Relaxed structures from a DFT study of Cl substituting for Ru at the coincidence interface of RuAl(110) with Si-terminated 3C-SiC(111)

They can include metastable forms and reference structures, such as a clean host or a free molecule. Learned potentials proposed many of the starting structures, and made any amorphous part.

A slab (Al78C80ClRu77Si80, net moment 9.1 μB), relaxed in r2SCAN with the first 66 atoms held:
316
Lattice="-8.9482 8.4365 0 -5.9655 -12.6547 0 0 0 33.66" pbc="T T F"
Si -3.815 -3.89 14.043
Si -0.074 -0.059 14.044
Si -10.504 2.497 14.022
Si -5.266 -9.76 14.102
Si -7.515 -7.658 14.121
Si -4.512 -6.818 14.068
Si -9.772 -5.571 14.098
Si -6.78 -4.674 14.054
Si -11.979 -3.455 14.092
Si -9.026 -2.583 14.074
Si -6.049 -1.75 14.074
Si -3.044 -0.958 14.117
Si -11.249 -0.465 14.066
Si -8.294 0.38 14.081
Si -5.274 1.254 14.079
Si -2.323 2.077 14.072
Si -7.533 3.328 14.097
Si -4.564 4.195 14.066
Si -9.776 5.386 14.07
Si -6.815 6.277 14.053
C -4.012 -8.504 14.644
C -8.513 -4.281 14.636
C -10.742 -2.168 14.622
C -6.299 4.602 14.642
C -7.003 -9.369 14.675
C -9.242 -7.257 14.709
C -3.278 -5.556 14.661
C -11.516 -5.171 14.701
C -5.529 -3.414 14.696
C -2.553 -2.675 14.686
C -7.768 -1.312 14.749
C -4.812 -0.457 14.726
C -10.011 0.809 14.672
C -7.011 1.589 14.706
C -4.04 2.533 14.726
C -9.258 3.713 14.658
C -8.579 6.693 14.696
C -6.235 -6.356 14.803
C -13.73 -3.068 14.751
C -1.851 0.372 14.762
Ru -6.372 -0.106 16.366
Ru -6.388 -4.475 16.504
Ru -9.369 -4.341 16.546
Ru -3.488 -0.151 16.487
Ru -0.463 -0.214 16.475
Ru -9.481 -8.559 16.567
Ru -6.478 -8.618 16.611
Ru -12.351 -4.352 16.628
Ru -3.326 -4.41 16.563
Ru -9.439 -0.077 16.608
Al -11.008 1.851 16.601
Al -7.975 -6.51 16.725
Al -10.937 -6.439 16.668
Al -4.968 -2.362 16.663
Al -13.923 -2.303 16.742
Al -2.024 -2.256 16.685
Al -10.909 -2.214 16.676
Al -7.884 -2.237 16.699
Ru -12.575 -0.149 16.739
Al -7.847 1.945 16.654
Al -4.851 2.02 16.721
Ru -6.439 4.141 16.685
Al -7.944 6.161 16.658
Al -7.885 -10.7 16.758
Al -4.991 -6.472 16.762
Ru -9.382 3.953 16.754
Cl -2.344 2.098 4.449
Si -5.335 -9.701 6.503
Si -7.563 -7.609 6.516
Si -4.591 -6.764 6.511
Si -9.778 -5.511 6.519
Si -6.808 -4.668 6.521
Si -3.833 -3.812 6.505
Si -9.023 -2.555 6.514
Si -6.064 -1.707 6.511
Si -3.097 -0.869 6.513
Si -11.295 -0.419 6.508
Si -0.128 -0.043 6.511
Si -8.303 0.4 6.506
Si -5.325 1.242 6.514
Si -2.345 2.087 6.526
Si -10.543 2.509 6.502
Si -7.565 3.345 6.509
Si -4.575 4.193 6.516
Si -9.809 5.456 6.513
Si -6.838 6.285 6.515
Si -12.039 -3.395 6.851
C -7.068 -9.316 7.126
C -4.079 -8.463 7.123
C -9.296 -7.198 7.138
C -6.316 -6.359 7.142
C -3.331 -5.513 7.109
C -11.534 -5.098 7.105
C -8.546 -4.248 7.134
C -5.566 -3.403 7.125
C -13.779 -2.98 7.093
C -2.585 -2.557 7.13
C -10.78 -2.133 7.096
C -7.798 -1.292 7.132
C -4.822 -0.448 7.135
C -1.845 0.404 7.128
C -10.038 0.814 7.123
C -7.056 1.658 7.128
C -4.061 2.498 7.131
C -9.296 3.766 7.121
C -6.311 4.608 7.125
C -8.556 6.716 7.135
Si -7.054 -9.308 9.031
Si -4.072 -8.467 9.029
Si -9.287 -7.205 9.039
Si -6.307 -6.363 9.039
Si -3.326 -5.519 9.013
Si -8.535 -4.254 9.041
Si -5.557 -3.409 9.026
Si -2.583 -2.568 9.028
Si -7.788 -1.298 9.032
Si -4.815 -0.454 9.035
Si -1.84 0.385 9.033
Si -10.035 0.813 9.023
Si -7.051 1.653 9.027
Si -4.066 2.497 9.036
Si -9.293 3.757 9.021
Si -6.312 4.6 9.027
Si -8.555 6.704 9.038
Si -11.528 -5.102 9.066
Si -13.775 -2.983 9.06
Si -10.773 -2.138 9.063
C -6.554 -11.006 9.648
C -11.028 -6.79 9.648
C -5.056 -5.104 9.64
C -13.27 -4.681 9.648
C -2.078 -4.262 9.637
C -12.514 -1.73 9.646
C -9.524 -0.882 9.639
C -11.771 1.224 9.635
C -8.784 2.065 9.642
C -5.799 2.912 9.644
C -8.043 5.013 9.648
C -8.781 -8.896 9.662
C -5.803 -8.061 9.656
C -8.041 -5.947 9.662
C -10.274 -3.838 9.66
C -7.288 -2.992 9.652
C -4.313 -2.146 9.654
C -1.337 -1.305 9.655
C -6.545 -0.036 9.658
C -3.565 0.802 9.664
Si -5.049 -5.112 11.534
Si -2.075 -4.268 11.533
Si -9.524 -0.885 11.546
Si -11.764 1.212 11.535
Si -8.776 2.058 11.542
Si -5.796 2.916 11.545
Si -8.044 5.001 11.55
Si -6.544 -11.003 11.555
Si -8.778 -8.89 11.566
Si -5.791 -8.067 11.565
Si -11.029 -6.794 11.555
Si -8.032 -5.955 11.564
Si -13.264 -4.684 11.553
Si -10.27 -3.843 11.575
Si -7.284 -2.996 11.551
Si -4.31 -2.156 11.552
Si -12.502 -1.734 11.561
Si -1.335 -1.319 11.557
Si -6.543 -0.034 11.559
Si -3.561 0.8 11.564
C -3.81 -3.849 12.146
C -11.251 -0.473 12.144
C -10.515 2.471 12.135
C -5.283 -9.77 12.176
C -7.514 -7.635 12.196
C -4.548 -6.799 12.163
C -9.774 -5.544 12.182
C -6.776 -4.695 12.16
C -12.014 -3.436 12.172
C -9.008 -2.576 12.166
C -6.039 -1.73 12.176
C -3.068 -0.897 12.201
C -0.092 -0.046 12.161
C -8.276 0.367 12.167
C -5.286 1.23 12.178
C -2.311 2.06 12.175
C -7.526 3.307 12.169
C -4.55 4.177 12.154
C -9.775 5.424 12.159
C -6.808 6.278 12.155
Ru -6.449 -10.722 18.745
Al -7.959 -8.583 18.707
Ru -12.398 -6.477 18.741
Ru -3.46 -6.502 18.741
Ru -9.44 -6.445 18.728
Al -13.896 -4.377 18.741
Al -7.915 -4.359 18.678
Al -4.935 -4.378 18.679
Ru -9.409 -2.263 18.696
Ru -6.423 -2.257 18.671
Ru -12.41 -2.237 18.724
Ru -3.475 -2.237 18.697
Al -10.872 -0.155 18.743
Al -4.961 -0.153 18.698
Al -1.945 -0.173 18.73
Al -7.913 -0.146 18.703
Ru -3.437 1.928 18.742
Ru -9.437 2.001 18.664
Ru -6.417 1.953 18.695
Ru -9.422 6.148 18.677
Al -5.023 -8.594 18.825
Ru -6.464 -6.477 18.767
Al -10.938 -4.346 18.76
Al -10.99 4.079 18.792
Al -7.882 4.073 18.831
Al -4.9 4.069 18.75
Ru -9.41 -8.589 20.844
Al -10.908 -6.475 20.85
Ru -12.412 -4.372 20.85
Ru -9.414 -4.361 20.838
Ru -6.44 -4.361 20.811
Ru -3.486 -4.364 20.845
Al -13.898 -2.258 20.842
Al -10.904 -2.254 20.825
Al -7.925 -2.254 20.815
Al -4.954 -2.252 20.829
Al -1.974 -2.264 20.822
Ru -3.459 -0.16 20.837
Ru -0.472 -0.163 20.837
Ru -9.411 -0.14 20.822
Ru -6.439 -0.148 20.815
Al -10.91 1.964 20.827
Al -7.938 1.964 20.807
Al -4.934 1.952 20.849
Ru -9.432 4.068 20.846
Al -7.93 6.166 20.832
Al -7.939 -10.715 20.866
Ru -6.475 -8.594 20.87
Al -7.952 -6.47 20.857
Al -4.952 -6.484 20.856
Ru -12.401 -0.145 20.85
Ru -6.414 4.059 20.862
Al -4.949 -8.585 22.947
Al -13.899 -4.374 22.95
Al -10.908 -4.368 22.942
Al -7.925 -4.367 22.939
Al -4.964 -4.37 22.947
Ru -12.4 -2.26 22.947
Ru -9.42 -2.257 22.947
Ru -6.443 -2.258 22.947
Ru -3.463 -2.266 22.95
Al -10.908 -0.148 22.935
Al -7.93 -0.149 22.933
Al -4.947 -0.147 22.947
Ru -9.423 1.96 22.942
Ru -6.446 1.959 22.939
Al -10.92 4.068 22.941
Al -7.933 4.071 22.941
Ru -9.43 6.175 22.944
Ru -6.435 -10.7 22.954
Al -7.947 -8.593 22.981
Ru -12.403 -6.478 22.953
Ru -9.423 -6.473 22.966
Ru -6.446 -6.478 22.961
Ru -3.454 -6.476 22.958
Al -1.976 -0.15 22.952
Ru -3.459 1.955 22.994
Al -4.93 4.065 22.967
Ru -6.433 -8.588 25.047
Ru -12.404 -4.367 25.038
Ru -9.425 -4.37 25.035
Ru -6.442 -4.368 25.048
Ru -3.453 -4.365 25.032
Al -13.89 -2.257 25.045
Ru -9.428 -0.153 25.032
Ru -6.447 -0.152 25.033
Ru -12.399 -0.147 25.036
Ru -0.475 -0.146 25.036
Al -7.936 1.955 25.038
Ru -9.423 4.067 25.038
Ru -6.445 4.063 25.036
Al -7.912 -10.695 25.059
Ru -9.425 -8.597 25.115
Al -10.927 -6.476 25.064
Al -7.922 -6.474 25.072
Al -4.947 -6.474 25.063
Al -10.915 -2.261 25.057
Al -7.936 -2.262 25.058
Al -4.962 -2.266 25.059
Al -1.956 -2.262 25.054
Ru -3.461 -0.147 25.097
Al -10.908 1.962 25.058
Al -4.975 1.954 25.052
Al -7.934 6.178 25.05
Ru -6.402 -10.685 27.132
Al -7.86 -8.525 27.123
Al -4.93 -8.548 27.124
Al -13.894 -4.377 27.119
Al -10.919 -4.372 27.123
Al -7.956 -4.38 27.134
Al -4.922 -4.355 27.129
Ru -12.414 -2.256 27.149
Ru -3.451 -2.234 27.142
Al -7.947 -0.188 27.116
Al -5.02 -0.204 27.111
Al -1.907 -0.178 27.111
Al -10.912 -0.15 27.117
Ru -6.481 1.949 27.126
Ru -9.41 1.958 27.145
Al -10.91 4.076 27.119
Al -7.939 4.083 27.119
Al -5.019 4.103 27.118
Ru -12.424 -6.466 27.159
Ru -9.435 -6.498 27.152
Ru -3.435 -6.467 27.153
Ru -6.417 -6.441 27.165
Ru -9.441 -2.269 27.154
Ru -6.461 -2.291 27.158
Ru -9.413 6.172 27.155

A slab (Al78C80ClRu77Si80, net moment 10.3 μB), relaxed in r2SCAN with the first 66 atoms held:
316
Lattice="-8.9482 8.4365 0 -5.9655 -12.6547 0 0 0 33.66" pbc="T T F"
Si -3.815 -3.89 14.043
Si -0.074 -0.059 14.044
Si -10.504 2.497 14.022
Si -5.266 -9.76 14.102
Si -7.515 -7.658 14.121
Si -4.512 -6.818 14.068
Si -9.772 -5.571 14.098
Si -6.78 -4.674 14.054
Si -11.979 -3.455 14.092
Si -9.026 -2.583 14.074
Si -6.049 -1.75 14.074
Si -3.044 -0.958 14.117
Si -11.249 -0.465 14.066
Si -8.294 0.38 14.081
Si -5.274 1.254 14.079
Si -2.323 2.077 14.072
Si -7.533 3.328 14.097
Si -4.564 4.195 14.066
Si -9.776 5.386 14.07
Si -6.815 6.277 14.053
C -4.012 -8.504 14.644
C -8.513 -4.281 14.636
C -10.742 -2.168 14.622
C -6.299 4.602 14.642
C -7.003 -9.369 14.675
C -9.242 -7.257 14.709
C -3.278 -5.556 14.661
C -11.516 -5.171 14.701
C -5.529 -3.414 14.696
C -2.553 -2.675 14.686
C -7.768 -1.312 14.749
C -4.812 -0.457 14.726
C -10.011 0.809 14.672
C -7.011 1.589 14.706
C -4.04 2.533 14.726
C -9.258 3.713 14.658
C -8.579 6.693 14.696
C -6.235 -6.356 14.803
C -13.73 -3.068 14.751
C -1.851 0.372 14.762
Ru -6.372 -0.106 16.366
Ru -6.388 -4.475 16.504
Ru -9.369 -4.341 16.546
Ru -3.488 -0.151 16.487
Ru -0.463 -0.214 16.475
Ru -9.481 -8.559 16.567
Ru -6.478 -8.618 16.611
Ru -12.351 -4.352 16.628
Ru -3.326 -4.41 16.563
Ru -9.439 -0.077 16.608
Al -11.008 1.851 16.601
Al -7.975 -6.51 16.725
Al -10.937 -6.439 16.668
Al -4.968 -2.362 16.663
Al -13.923 -2.303 16.742
Al -2.024 -2.256 16.685
Al -10.909 -2.214 16.676
Al -7.884 -2.237 16.699
Ru -12.575 -0.149 16.739
Al -7.847 1.945 16.654
Al -4.851 2.02 16.721
Ru -6.439 4.141 16.685
Al -7.944 6.161 16.658
Al -7.885 -10.7 16.758
Al -4.991 -6.472 16.762
Ru -9.382 3.953 16.754
Si -5.338 -9.701 6.505
Si -7.564 -7.611 6.519
Si -4.591 -6.765 6.51
Si -9.779 -5.51 6.52
Si -6.808 -4.666 6.521
Si -3.834 -3.812 6.505
Si -9.023 -2.555 6.514
Si -6.063 -1.706 6.511
Si -3.094 -0.865 6.515
Si -11.295 -0.419 6.507
Si -0.131 -0.042 6.513
Si -8.303 0.4 6.506
Si -5.321 1.243 6.515
Si -2.344 2.082 6.515
Si -10.543 2.509 6.501
Si -7.565 3.346 6.508
Si -4.574 4.193 6.519
Si -9.809 5.456 6.513
Si -6.838 6.286 6.514
Si -12.04 -3.395 6.851
C -7.062 -9.308 7.13
C -4.078 -8.464 7.121
C -9.297 -7.197 7.138
C -6.317 -6.358 7.139
C -3.332 -5.513 7.108
C -11.534 -5.098 7.105
C -8.546 -4.247 7.134
C -5.565 -3.402 7.125
C -13.781 -2.98 7.093
C -2.586 -2.558 7.128
C -10.78 -2.133 7.096
C -7.798 -1.291 7.132
C -4.82 -0.448 7.136
C -1.841 0.392 7.14
C -10.038 0.814 7.123
C -7.056 1.657 7.126
C -4.071 2.502 7.135
C -9.296 3.766 7.12
C -6.311 4.609 7.123
C -8.556 6.716 7.133
Si -7.054 -9.307 9.033
Si -4.072 -8.467 9.028
Si -9.287 -7.205 9.039
Si -6.307 -6.364 9.038
Si -3.326 -5.52 9.012
Si -8.535 -4.254 9.041
Si -5.557 -3.409 9.026
Si -2.583 -2.567 9.027
Si -7.787 -1.297 9.032
Si -4.814 -0.454 9.035
Si -1.84 0.384 9.039
Si -10.035 0.813 9.023
Si -7.051 1.653 9.026
Si -4.067 2.498 9.037
Si -9.293 3.757 9.021
Si -6.312 4.599 9.026
Si -8.555 6.705 9.037
Si -11.528 -5.101 9.067
Si -13.776 -2.983 9.06
Si -10.773 -2.138 9.063
C -6.555 -11.005 9.649
C -11.028 -6.79 9.648
C -5.056 -5.104 9.639
C -13.27 -4.681 9.648
C -2.078 -4.262 9.636
C -12.514 -1.73 9.646
C -9.524 -0.882 9.638
C -11.771 1.224 9.634
C -8.784 2.065 9.641
C -5.801 2.912 9.646
C -8.043 5.013 9.647
C -8.781 -8.895 9.661
C -5.801 -8.059 9.658
C -8.041 -5.947 9.662
C -10.274 -3.838 9.66
C -7.288 -2.992 9.652
C -4.313 -2.146 9.654
C -1.337 -1.307 9.659
C -6.545 -0.036 9.657
C -3.565 0.803 9.664
Si -5.049 -5.112 11.533
Si -2.075 -4.269 11.533
Si -9.524 -0.885 11.546
Si -11.764 1.212 11.535
Si -8.776 2.058 11.541
Si -5.797 2.916 11.546
Si -8.044 5.001 11.55
Si -6.544 -11.003 11.556
Si -8.778 -8.89 11.566
Si -5.79 -8.066 11.565
Si -11.029 -6.793 11.555
Si -8.032 -5.955 11.564
Si -13.264 -4.684 11.553
Si -10.27 -3.843 11.575
Si -7.284 -2.996 11.551
Si -4.31 -2.156 11.552
Si -12.502 -1.734 11.561
Si -1.335 -1.32 11.559
Si -6.543 -0.034 11.559
Si -3.561 0.801 11.565
C -3.81 -3.849 12.146
C -11.251 -0.473 12.144
C -10.515 2.471 12.134
C -5.283 -9.77 12.176
C -7.514 -7.635 12.196
C -4.548 -6.798 12.163
C -9.774 -5.544 12.182
C -6.776 -4.695 12.159
C -12.014 -3.436 12.172
C -9.008 -2.576 12.166
C -6.039 -1.73 12.176
C -3.068 -0.897 12.201
C -0.092 -0.045 12.161
C -8.276 0.367 12.167
C -5.286 1.23 12.178
C -2.311 2.06 12.175
C -7.527 3.307 12.17
C -4.55 4.178 12.154
C -9.775 5.423 12.16
C -6.809 6.278 12.155
Ru -6.449 -10.723 18.745
Al -7.959 -8.584 18.706
Ru -12.399 -6.477 18.741
Ru -3.459 -6.502 18.741
Ru -9.441 -6.445 18.727
Al -13.898 -4.378 18.743
Al -7.915 -4.359 18.677
Al -4.935 -4.379 18.678
Ru -9.409 -2.264 18.695
Ru -6.423 -2.257 18.67
Ru -12.411 -2.238 18.725
Ru -3.475 -2.237 18.697
Al -10.872 -0.156 18.74
Al -4.959 -0.154 18.7
Al -1.944 -0.173 18.732
Al -7.912 -0.147 18.701
Ru -3.437 1.927 18.742
Ru -9.437 2.002 18.663
Ru -6.416 1.953 18.696
Al -4.899 4.069 18.75
Ru -9.423 6.148 18.676
Al -5.024 -8.594 18.823
Ru -6.464 -6.477 18.767
Al -10.941 -4.347 18.762
Al -10.99 4.079 18.792
Al -7.882 4.073 18.831
Ru -9.409 -8.589 20.843
Al -10.909 -6.475 20.848
Ru -9.414 -4.361 20.836
Ru -6.44 -4.36 20.809
Ru -3.486 -4.365 20.843
Al -13.904 -2.258 20.846
Al -10.905 -2.256 20.823
Al -7.925 -2.254 20.814
Al -4.954 -2.253 20.827
Al -1.971 -2.265 20.822
Ru -3.455 -0.162 20.842
Ru -0.473 -0.164 20.842
Ru -12.401 -0.146 20.847
Ru -9.411 -0.14 20.818
Ru -6.437 -0.148 20.814
Al -10.908 1.963 20.828
Al -7.937 1.964 20.808
Ru -9.432 4.067 20.846
Al -7.934 6.164 20.833
Al -7.938 -10.716 20.866
Ru -6.476 -8.595 20.868
Al -7.951 -6.47 20.855
Al -4.953 -6.485 20.854
Ru -12.417 -4.372 20.854
Al -4.93 1.95 20.852
Ru -6.412 4.058 20.861
Al -4.952 -8.588 22.941
Ru -12.404 -6.476 22.95
Al -10.908 -4.369 22.94
Al -7.928 -4.368 22.939
Al -4.965 -4.37 22.944
Ru -12.4 -2.261 22.943
Ru -9.422 -2.258 22.944
Ru -6.444 -2.259 22.944
Ru -3.462 -2.268 22.947
Al -7.931 -0.151 22.929
Al -10.904 -0.148 22.928
Al -4.942 -0.149 22.949
Ru -9.419 1.959 22.944
Ru -6.443 1.956 22.941
Al -10.918 4.067 22.939
Al -7.932 4.072 22.936
Ru -9.433 6.177 22.949
Ru -6.443 -10.704 22.962
Al -7.944 -8.594 22.982
Ru -9.424 -6.474 22.963
Ru -6.446 -6.478 22.959
Ru -3.454 -6.477 22.957
Al -13.914 -4.373 22.967
Al -1.972 -0.152 22.97
Ru -3.453 1.952 22.996
Al -4.928 4.062 22.962
Ru -6.425 -8.586 25.045
Ru -12.407 -4.368 25.032
Ru -9.433 -4.37 25.036
Ru -6.446 -4.368 25.043
Ru -3.452 -4.372 25.026
Al -13.894 -2.254 25.032
Ru -9.426 -0.158 25.029
Ru -6.447 -0.16 25.024
Ru -12.391 -0.141 25.022
Al -7.927 1.949 25.046
Ru -9.416 4.063 25.032
Ru -6.441 4.06 25.027
Al -7.933 6.181 25.041
Al -7.907 -10.688 25.094
Ru -9.424 -8.602 25.114
Al -10.929 -6.476 25.058
Al -7.928 -6.471 25.068
Al -4.948 -6.472 25.061
Al -10.921 -2.261 25.055
Al -7.94 -2.267 25.054
Al -4.96 -2.27 25.053
Al -1.959 -2.266 25.054
Ru -3.459 -0.144 25.117
Ru -0.493 -0.132 25.098
Al -4.964 1.947 25.052
Al -10.9 1.96 25.058
Al -7.871 -8.48 27.106
Al -4.929 -8.51 27.107
Ru -9.458 -6.477 27.148
Ru -3.427 -6.464 27.148
Al -13.883 -4.387 27.108
Al -7.969 -4.379 27.134
Al -4.935 -4.376 27.129
Al -10.946 -4.344 27.133
Ru -3.463 -2.292 27.139
Ru -12.456 -2.229 27.129
Al -10.914 -0.151 27.116
Al -7.937 -0.191 27.114
Al -5.017 -0.245 27.099
Ru -9.4 1.945 27.145
Ru -6.447 1.93 27.128
Al -7.909 4.043 27.117
Al -10.899 4.053 27.118
Al -5.015 4.106 27.11
Ru -9.39 6.122 27.142
Ru -6.378 -10.593 27.218
Ru -12.428 -6.47 27.151
Ru -6.427 -6.43 27.164
Ru -9.448 -2.264 27.15
Ru -6.467 -2.307 27.153
Al -1.944 -0.262 27.176
Cl -1.879 1.152 28.958
